Relaxed structures: RaSnF6

In RaSnF6, a fraction x of the F atoms was replaced by Cl. Every composition used one cell of 8 atoms with 6 of these sites, and the atoms and the lattice relaxed.

RaSnF6 (R-3), relaxed in r2SCAN+SOC:
{"group": "R-3", "cell": {"a": 7.536, "c": 7.53}, "sites": [["F", "18f", 0.0665, 0.2319, 0.6611], ["Ra", "3a", 0, 0, 0], ["Sn", "3b", 0, 0, 0.5]]}

RaSnCl3F3 (P1), relaxed in PBEsol:
8
Lattice="4.2586 2.3464 3.304 -4.3007 3.374 2.4702 0.8689 -5.4205 2.6252" pbc="T T T"
Cl 0.791 -1.647 2.522
F -0.624 0.987 2.727
Ra 0.596 -4.967 2.784
F 2.045 1.04 3.439
Sn 0.43 0.103 4.179
F -1.221 -0.826 4.826
Cl 0.026 1.959 5.642
Cl 1.72 -1.021 5.904

RaSnCl3F3 (P1), relaxed in r2SCAN+SOC:
8
Lattice="4.2498 2.3791 3.3222 -4.2844 3.371 2.5097 0.8328 -5.4414 2.6452" pbc="T T T"
Cl 0.766 -1.658 2.58
Ra 0.563 -5.01 2.818
F -0.653 0.985 2.773
F 2.005 1.036 3.443
Sn 0.409 0.117 4.213
F -1.228 -0.797 4.878
Cl 0.055 1.984 5.681
Cl 1.709 -1.018 5.929

RaSnCl5F (Cm), relaxed in PBEsol:
{"group": "Cm", "cell": {"a": 7.119, "b": 10.011, "c": 6.044, "beta": 100.12}, "sites": [["Cl", "2a", 0.3017, 0.5, 0.3815], ["Cl", "4b", 0.1228, 0.3285, 0.78], ["Cl", "4b", 0.3456, 0.169, 0.2437], ["F", "2a", 0.2558, 0, 0.6481], ["Ra", "2a", 0.0159, 0, 0.919], ["Sn", "2a", 0.4897, 0, 0.5039]]}

RaSnCl5F (Cm), relaxed in r2SCAN+SOC:
{"group": "Cm", "cell": {"a": 7.154, "b": 10.08, "c": 6.116, "beta": 99.5}, "sites": [["Cl", "2a", 0.1996, 0, 0.6186], ["Cl", "4b", 0.1514, 0.3322, 0.7526], ["Cl", "4b", 0.3807, 0.1711, 0.2239], ["F", "2a", 0.2423, 0.5, 0.3535], ["Ra", "2a", 0.4835, 0.5, 0.0792], ["Sn", "2a", 0.0103, 0.5, 0.4958]]}

RaSnCl6 (R-3), relaxed in r2SCAN:
{"group": "R-3", "cell": {"a": 9.427, "c": 8.542}, "sites": [["Cl", "18f", 0.0601, 0.2307, 0.6729], ["Ra", "3a", 0, 0, 0], ["Sn", "3b", 0, 0, 0.5]]}

RaSnCl6 (R-3), relaxed in r2SCAN+SOC:
{"group": "R-3", "cell": {"a": 9.426, "c": 8.538}, "sites": [["Cl", "18f", 0.0601, 0.2307, 0.673], ["Ra", "3a", 0, 0, 0], ["Sn", "3b", 0, 0, 0.5]]}
